Relaxed structures: SnO on PtSTe

In the stack, the two sheets are strained by up to about 3% to share a cell.

The stack (O26Pt15S15Sn26Te15), relaxed in r2SCAN+rVV10:
97
Lattice="13.5469 0 0 -0.2603 13.5444 0 0 0 22.9694" pbc="T T F"
S 7.827 0.291 6.998
S 4.198 1.189 6.999
S 0.575 2.096 6.999
S 10.487 3.003 6.997
S 6.859 3.901 6.999
S 3.233 4.809 6.999
S 13.145 5.716 6.999
S 9.515 6.613 7.002
S 5.888 7.52 7.002
S 2.254 8.424 7.002
S 12.169 9.321 7.005
S 8.543 10.226 7.003
S 4.909 11.129 7.001
S 1.278 12.027 7.003
S 11.201 12.931 7.001
Pt 9.916 0.901 8.202
Pt 6.288 1.802 8.208
Pt 2.663 2.705 8.203
Pt 12.576 3.611 8.2
Pt 8.946 4.512 8.211
Pt 5.321 5.416 8.206
Pt 1.688 6.321 8.208
Pt 11.603 7.222 8.217
Pt 7.976 8.125 8.213
Pt 4.344 9.03 8.215
Pt 0.712 9.931 8.219
Pt 10.631 10.834 8.215
Pt 6.999 11.737 8.211
Pt 3.369 12.638 8.214
Pt -0.257 13.541 8.209
Te 12 1.52 9.636
Te 8.368 2.413 9.646
Te 4.747 3.327 9.65
Te 1.12 4.222 9.636
Te 3.78 6.927 9.649
Te 9.08 12.355 9.648
Te 2.084 0.62 9.653
Te 11.031 5.119 9.651
Te 7.405 6.032 9.657
Te 0.141 7.83 9.66
Te 10.057 8.74 9.663
Te 6.431 9.64 9.656
Te 2.792 10.542 9.66
Te 12.712 11.452 9.661
Te 5.447 13.252 9.652
Sn 7.088 0.172 13.607
Sn 12.277 1.208 13.618
Sn 3.912 2.249 13.608
Sn 9.112 3.303 13.609
Sn 0.745 4.34 13.618
Sn 5.935 5.378 13.603
Sn 11.134 6.43 13.606
Sn 2.767 7.466 13.61
Sn 7.966 8.501 13.602
Sn 13.156 9.549 13.604
Sn 4.798 10.589 13.604
Sn 9.995 11.625 13.608
Sn 1.632 12.668 13.606
O 0.313 0.168 14.77
O 2.905 0.688 14.804
O 5.501 1.212 14.765
O 8.097 1.736 14.801
O 10.691 2.253 14.769
O 13.285 2.774 14.811
O 2.333 3.297 14.768
O 4.927 3.814 14.8
O 7.523 4.339 14.764
O 10.121 4.863 14.802
O 12.711 5.381 14.771
O 1.763 5.901 14.807
O 4.357 6.423 14.765
O 6.952 6.94 14.798
O 9.548 7.464 14.766
O 12.145 7.987 14.804
O 1.19 8.506 14.769
O 3.788 9.026 14.801
O 6.382 9.547 14.763
O 8.977 10.066 14.8
O 11.574 10.588 14.769
O 0.621 11.11 14.803
O 3.217 11.63 14.766
O 5.812 12.153 14.797
O 8.407 12.672 14.765
O 11.001 13.191 14.805
Sn 9.678 0.69 15.971
Sn 1.323 1.732 15.973
Sn 6.512 2.775 15.97
Sn 11.699 3.818 15.974
Sn 3.347 4.859 15.971
Sn 8.536 5.901 15.969
Sn 0.178 6.944 15.973
Sn 5.37 7.985 15.968
Sn 10.56 9.027 15.971
Sn 2.203 10.069 15.971
Sn 7.393 11.108 15.969
Sn 12.586 12.149 15.973
Sn 4.229 13.193 15.97
